Relaxed structures from a DFT study of Ir on Ge's site in Ge (Fd-3m)

They can include metastable forms and reference structures, such as a clean host or a free molecule. Learned potentials proposed many of the starting structures, and made any amorphous part.

A periodic cell (Ge215Ir, charge +1), relaxed in HSE06:
216
Lattice="-16.9712 0.0001 0 -0.0001 16.9732 0 0 0 -16.9735" pbc="T T T"
Ge -16.265 0.709 -16.267
Ge -10.61 0.704 -16.265
Ge -4.95 0.708 -16.267
Ge -13.436 3.535 -16.267
Ge -7.775 3.54 -16.265
Ge -2.121 3.535 -16.267
Ge -16.262 6.358 -16.264
Ge -10.606 6.366 -16.267
Ge -4.944 6.371 -16.259
Ge -13.428 9.192 -16.264
Ge -7.78 9.195 -16.267
Ge -2.084 9.231 -16.303
Ge -16.301 11.986 -16.303
Ge -10.605 12.022 -16.267
Ge -4.957 12.025 -16.264
Ge -13.442 14.845 -16.259
Ge -7.78 14.851 -16.267
Ge -2.123 14.859 -16.264
Ge -12.021 2.122 -14.852
Ge -6.364 2.122 -14.852
Ge -0.707 2.122 -14.852
Ge -3.534 4.949 -14.854
Ge -9.193 4.951 -14.852
Ge -6.366 7.782 -14.854
Ge -0.69 7.787 -14.859
Ge -14.857 10.591 -14.859
Ge -9.193 10.609 -14.852
Ge -3.529 10.626 -14.859
Ge -12.02 13.435 -14.854
Ge -0.725 13.43 -14.859
Ge -14.852 16.268 -14.854
Ge -9.193 16.267 -14.852
Ge -14.846 4.947 -14.847
Ge -12.017 7.775 -14.847
Ge -6.368 13.442 -14.847
Ge -3.54 16.27 -14.847
Ge -13.435 0.707 -13.437
Ge -7.779 0.708 -13.437
Ge -2.121 0.708 -13.437
Ge -16.265 3.536 -13.438
Ge -10.606 3.536 -13.437
Ge -4.951 3.536 -13.436
Ge -13.435 6.364 -13.436
Ge -7.778 6.365 -13.436
Ge -2.129 6.371 -13.443
Ge -16.262 9.192 -13.43
Ge -10.606 9.195 -13.437
Ge -4.944 9.187 -13.443
Ge -13.442 12.03 -13.444
Ge -7.779 12.022 -13.438
Ge -2.123 12.025 -13.43
Ge -16.257 14.846 -13.444
Ge -10.607 14.853 -13.437
Ge -4.951 14.853 -13.436
Ge -14.85 2.122 -12.023
Ge -9.193 2.122 -12.023
Ge -3.535 2.122 -12.023
Ge -12.02 4.95 -12.022
Ge -6.364 4.951 -12.023
Ge -0.703 4.956 -12.028
Ge -14.846 7.776 -12.019
Ge -9.193 7.78 -12.023
Ge -3.534 7.782 -12.021
Ge -12.027 10.604 -12.028
Ge -6.359 10.613 -12.028
Ge -0.707 10.608 -12.021
Ge -14.852 13.436 -12.022
Ge -9.193 13.437 -12.023
Ge -3.54 13.442 -12.019
Ge -12.021 16.266 -12.023
Ge -6.365 16.267 -12.022
Ge -0.712 16.26 -12.028
Ge -16.263 0.705 -10.612
Ge -10.607 0.708 -10.608
Ge -4.95 0.708 -10.608
Ge -13.436 3.536 -10.608
Ge -7.779 3.536 -10.608
Ge -2.122 3.539 -10.611
Ge -16.265 6.366 -10.607
Ge -10.607 6.365 -10.608
Ge -4.951 6.364 -10.608
Ge -13.436 9.195 -10.607
Ge -7.775 9.193 -10.611
Ge -2.121 9.195 -10.607
Ge -16.265 12.022 -10.607
Ge -10.61 12.024 -10.612
Ge -4.95 12.022 -10.607
Ge -13.435 14.852 -10.608
Ge -7.779 14.852 -10.608
Ge -2.121 14.851 -10.607
Ge -12.021 2.122 -9.194
Ge -6.364 2.122 -9.194
Ge -0.707 2.122 -9.194
Ge -14.85 4.951 -9.194
Ge -9.193 4.951 -9.194
Ge -3.535 4.951 -9.194
Ge -12.021 7.78 -9.194
Ge -6.364 7.78 -9.194
Ge -0.707 7.78 -9.194
Ge -14.85 10.609 -9.194
Ge -9.193 10.609 -9.194
Ge -3.536 10.609 -9.194
Ge -12.021 13.437 -9.194
Ge -6.364 13.437 -9.194
Ge -0.707 13.437 -9.194
Ge -14.85 16.267 -9.194
Ge -9.193 16.267 -9.194
Ge -3.535 16.266 -9.194
Ge -13.435 0.708 -7.78
Ge -7.779 0.708 -7.78
Ge -2.122 0.704 -7.776
Ge -16.263 3.54 -7.776
Ge -10.607 3.536 -7.78
Ge -4.95 3.536 -7.78
Ge -13.435 6.365 -7.779
Ge -7.779 6.365 -7.78
Ge -2.121 6.366 -7.78
Ge -16.265 9.195 -7.781
Ge -10.61 9.194 -7.776
Ge -4.95 9.195 -7.78
Ge -13.436 12.022 -7.78
Ge -7.775 12.024 -7.776
Ge -2.121 12.022 -7.781
Ge -16.265 14.852 -7.78
Ge -10.606 14.852 -7.78
Ge -4.951 14.853 -7.779
Ge -14.85 2.122 -6.365
Ge -9.193 2.122 -6.365
Ge -3.535 2.122 -6.365
Ge -6.365 4.95 -6.366
Ge -12.021 4.951 -6.365
Ge -0.712 4.956 -6.359
Ge -14.852 7.782 -6.366
Ge -9.193 7.78 -6.365
Ge -3.54 7.775 -6.369
Ge -12.027 10.613 -6.359
Ge -6.359 10.604 -6.359
Ge -0.707 10.608 -6.367
Ge -14.845 13.442 -6.369
Ge -9.193 13.437 -6.365
Ge -3.534 13.435 -6.366
Ge -12.02 16.267 -6.366
Ge -6.364 16.266 -6.365
Ge -0.703 16.26 -6.359
Ge -16.265 0.709 -4.95
Ge -10.606 0.708 -4.951
Ge -4.951 0.707 -4.951
Ge -13.435 3.537 -4.951
Ge -7.779 3.536 -4.95
Ge -10.607 6.365 -4.951
Ge -4.951 6.364 -4.951
Ge -2.123 9.192 -4.958
Ge -16.262 12.025 -4.958
Ge -10.606 12.022 -4.95
Ge -13.435 14.853 -4.951
Ge -7.778 14.852 -4.951
Ge -2.121 3.535 -4.95
Ge -16.257 6.372 -4.944
Ge -13.442 9.187 -4.944
Ge -7.78 9.195 -4.95
Ge -4.944 12.03 -4.944
Ge -2.129 14.845 -4.944
Ge -12.021 2.122 -3.536
Ge -6.364 2.122 -3.536
Ge -0.707 2.122 -3.536
Ge -14.852 4.95 -3.534
Ge -3.54 4.947 -3.54
Ge -9.193 4.951 -3.536
Ge -12.02 7.782 -3.534
Ge -6.368 7.775 -3.54
Ge -0.725 7.787 -3.529
Ge -14.857 10.627 -3.529
Ge -9.193 10.609 -3.536
Ge -3.528 10.591 -3.529
Ge -12.017 13.442 -3.54
Ge -6.365 13.435 -3.534
Ge -0.689 13.43 -3.529
Ge -14.845 16.271 -3.54
Ge -9.193 16.267 -3.536
Ge -3.534 16.268 -3.534
Ge -13.436 0.709 -2.121
Ge -7.775 0.704 -2.122
Ge -2.12 0.709 -2.121
Ge -16.265 3.535 -2.121
Ge -10.61 3.54 -2.122
Ge -4.95 3.536 -2.121
Ge -13.442 6.372 -2.129
Ge -7.779 6.366 -2.121
Ge -2.123 6.358 -2.123
Ge -16.301 9.231 -2.085
Ge -10.605 9.195 -2.121
Ge -4.957 9.192 -2.123
Ge -13.428 12.025 -2.123
Ge -7.78 12.022 -2.121
Ge -2.084 11.986 -2.084
Ge -4.944 14.846 -2.129
Ge -16.262 14.86 -2.123
Ge -10.606 14.852 -2.121
Ge -14.85 2.122 -0.707
Ge -9.193 2.122 -0.707
Ge -3.536 2.122 -0.707
Ge -0.707 4.949 -0.707
Ge -12.027 4.956 -0.703
Ge -6.359 4.956 -0.711
Ge -14.857 7.787 -0.69
Ge -9.193 7.78 -0.707
Ge -3.529 7.787 -0.725
Ge -12.019 10.608 -0.707
Ge -6.366 10.608 -0.707
Ir -0.707 10.608 -0.707
Ge -14.857 13.43 -0.725
Ge -9.193 13.437 -0.707
Ge -3.528 13.43 -0.689
Ge -12.027 16.261 -0.711
Ge -6.359 16.26 -0.703
Ge -0.707 16.268 -0.707

A periodic cell (Ge215Ir, net moment 1 μB), relaxed in HSE06:
216
Lattice="-16.9712 0.0001 0 -0.0001 16.9732 0 0 0 -16.9735" pbc="T T T"
Ge -16.343 11.94 -16.351
Ge -16.265 0.706 -16.27
Ge -10.609 0.698 -16.268
Ge -4.951 0.706 -16.268
Ge -13.432 3.532 -16.265
Ge -7.779 3.537 -16.265
Ge -2.121 3.535 -16.265
Ge -16.262 6.357 -16.254
Ge -10.607 6.367 -16.266
Ge -4.942 6.369 -16.259
Ge -13.441 9.19 -16.262
Ge -7.773 9.196 -16.268
Ge -10.61 12.019 -16.27
Ge -4.922 12.013 -16.276
Ge -13.453 14.836 -16.272
Ge -7.771 14.844 -16.269
Ge -2.125 14.852 -16.271
Ge -2.025 9.159 -16.23
Ge -12.019 2.116 -14.853
Ge -6.368 2.117 -14.852
Ge -0.707 2.12 -14.852
Ge -9.195 4.95 -14.852
Ge -12.022 7.778 -14.85
Ge -6.364 7.778 -14.85
Ge -14.882 10.597 -14.875
Ge -9.192 10.608 -14.855
Ge -3.509 10.592 -14.863
Ge -12.03 13.431 -14.858
Ge -6.348 13.428 -14.861
Ge -0.722 13.409 -14.88
Ge -14.853 16.261 -14.858
Ge -9.191 16.257 -14.856
Ge -3.537 16.265 -14.854
Ge -14.844 4.943 -14.848
Ge -3.538 4.943 -14.847
Ge -0.698 7.72 -14.792
Ge -13.454 12.017 -13.454
Ge -16.264 14.832 -13.457
Ge -13.436 0.701 -13.44
Ge -7.783 0.702 -13.439
Ge -2.121 0.705 -13.44
Ge -16.264 3.532 -13.435
Ge -10.608 3.534 -13.437
Ge -4.955 3.53 -13.436
Ge -2.133 6.327 -13.399
Ge -13.435 6.364 -13.435
Ge -7.78 6.364 -13.436
Ge -16.262 9.182 -13.429
Ge -10.607 9.194 -13.439
Ge -4.943 9.187 -13.441
Ge -7.771 12.02 -13.445
Ge -2.125 12.018 -13.437
Ge -10.611 14.845 -13.444
Ge -4.948 14.849 -13.44
Ge -14.849 2.117 -12.024
Ge -9.193 2.12 -12.023
Ge -3.536 2.118 -12.023
Ge -12.022 4.949 -12.021
Ge -6.365 4.949 -12.021
Ge -0.703 4.93 -12.002
Ge -14.844 7.776 -12.014
Ge -9.195 7.779 -12.022
Ge -3.538 7.775 -12.015
Ge -12.031 10.605 -12.033
Ge -6.361 10.606 -12.027
Ge -0.707 10.604 -12.024
Ge -14.853 13.432 -12.028
Ge -9.191 13.433 -12.032
Ge -3.537 13.435 -12.024
Ge -12.02 16.263 -12.027
Ge -6.366 16.263 -12.026
Ge -0.71 16.253 -12.036
Ge -16.265 0.701 -10.615
Ge -10.609 0.706 -10.61
Ge -4.953 0.705 -10.611
Ge -13.438 3.535 -10.607
Ge -7.78 3.535 -10.607
Ge -2.125 3.526 -10.599
Ge -16.264 6.363 -10.603
Ge -10.608 6.365 -10.606
Ge -4.955 6.364 -10.602
Ge -13.432 9.193 -10.604
Ge -7.779 9.193 -10.608
Ge -2.121 9.193 -10.607
Ge -16.265 12.02 -10.61
Ge -10.609 12.021 -10.618
Ge -4.951 12.021 -10.61
Ge -13.436 14.849 -10.615
Ge -7.783 14.85 -10.613
Ge -2.122 14.849 -10.611
Ge -12.022 2.122 -9.194
Ge -6.364 2.122 -9.194
Ge -0.705 2.122 -9.194
Ge -14.849 4.952 -9.189
Ge -9.193 4.951 -9.192
Ge -3.536 4.95 -9.19
Ge -12.019 7.781 -9.187
Ge -6.368 7.78 -9.189
Ge -0.707 7.78 -9.192
Ge -14.849 10.609 -9.194
Ge -9.197 10.609 -9.194
Ge -3.536 10.608 -9.194
Ge -12.018 13.436 -9.201
Ge -6.368 13.437 -9.199
Ge -0.707 13.437 -9.196
Ge -14.849 16.265 -9.199
Ge -9.193 16.266 -9.196
Ge -3.536 16.266 -9.198
Ge -13.437 0.709 -7.781
Ge -7.78 0.708 -7.78
Ge -2.124 0.717 -7.789
Ge -16.265 3.543 -7.773
Ge -10.609 3.538 -7.778
Ge -4.953 3.539 -7.777
Ge -13.436 6.368 -7.773
Ge -7.783 6.367 -7.774
Ge -2.121 6.368 -7.777
Ge -16.265 9.197 -7.778
Ge -10.609 9.196 -7.77
Ge -4.951 9.196 -7.778
Ge -13.432 12.024 -7.784
Ge -7.778 12.024 -7.779
Ge -2.121 12.024 -7.781
Ge -16.264 14.854 -7.785
Ge -10.608 14.852 -7.782
Ge -4.955 14.853 -7.786
Ge -14.848 2.127 -6.364
Ge -9.193 2.124 -6.365
Ge -3.536 2.126 -6.365
Ge -12.02 4.955 -6.361
Ge -6.366 4.954 -6.361
Ge -0.709 4.963 -6.352
Ge -14.853 7.785 -6.36
Ge -9.191 7.784 -6.356
Ge -3.537 7.781 -6.364
Ge -12.03 10.612 -6.355
Ge -6.36 10.61 -6.36
Ge -0.707 10.612 -6.364
Ge -14.843 13.442 -6.374
Ge -9.194 13.438 -6.366
Ge -3.538 13.442 -6.373
Ge -12.021 16.268 -6.367
Ge -6.365 16.268 -6.366
Ge -0.703 16.286 -6.385
Ge -16.264 0.713 -4.953
Ge -10.608 0.71 -4.951
Ge -4.955 0.714 -4.951
Ge -2.125 9.199 -4.951
Ge -16.261 12.035 -4.96
Ge -13.435 14.854 -4.952
Ge -7.779 14.853 -4.952
Ge -2.133 14.889 -4.987
Ge -13.436 3.543 -4.948
Ge -7.783 3.541 -4.948
Ge -2.121 3.539 -4.948
Ge -16.264 6.385 -4.931
Ge -10.611 6.371 -4.944
Ge -4.948 6.368 -4.948
Ge -13.453 9.2 -4.935
Ge -7.771 9.197 -4.942
Ge -10.607 12.023 -4.948
Ge -4.941 12.029 -4.946
Ge -0.697 13.496 -3.595
Ge -12.018 2.129 -3.535
Ge -6.368 2.127 -3.535
Ge -0.706 2.124 -3.535
Ge -14.853 4.956 -3.53
Ge -9.191 4.96 -3.532
Ge -3.537 4.952 -3.534
Ge -12.03 7.786 -3.529
Ge -6.348 7.789 -3.526
Ge -0.722 7.808 -3.508
Ge -14.881 10.62 -3.515
Ge -9.192 10.609 -3.533
Ge -3.507 10.624 -3.523
Ge -12.021 13.439 -3.538
Ge -6.363 13.438 -3.537
Ge -14.844 16.275 -3.54
Ge -9.194 16.267 -3.536
Ge -3.538 16.274 -3.541
Ge -2.02 12.055 -2.155
Ge -13.432 0.712 -2.123
Ge -7.778 0.707 -2.122
Ge -2.121 0.709 -2.122
Ge -16.265 3.538 -2.118
Ge -10.609 3.546 -2.12
Ge -4.951 3.538 -2.12
Ge -13.454 6.382 -2.116
Ge -7.771 6.373 -2.118
Ge -2.125 6.366 -2.116
Ge -10.61 9.198 -2.118
Ge -4.922 9.204 -2.112
Ge -13.441 12.027 -2.126
Ge -7.773 12.021 -2.12
Ge -10.607 14.85 -2.122
Ge -4.941 14.847 -2.128
Ge -16.261 14.861 -2.134
Ge -16.343 9.28 -2.04
Ge -14.849 2.122 -0.707
Ge -9.197 2.122 -0.707
Ge -3.536 2.122 -0.707
Ge -12.031 4.961 -0.704
Ge -6.36 4.955 -0.705
Ge -0.707 4.952 -0.703
Ge -14.883 7.804 -0.696
Ge -9.192 7.783 -0.706
Ge -3.509 7.792 -0.691
Ge -12.031 10.609 -0.707
Ge -6.354 10.608 -0.707
Ir -0.816 10.606 -0.705
Ge -14.881 13.415 -0.719
Ge -9.192 13.434 -0.708
Ge -3.507 13.423 -0.723
Ge -12.03 16.256 -0.711
Ge -6.36 16.261 -0.709
Ge -0.707 16.265 -0.711
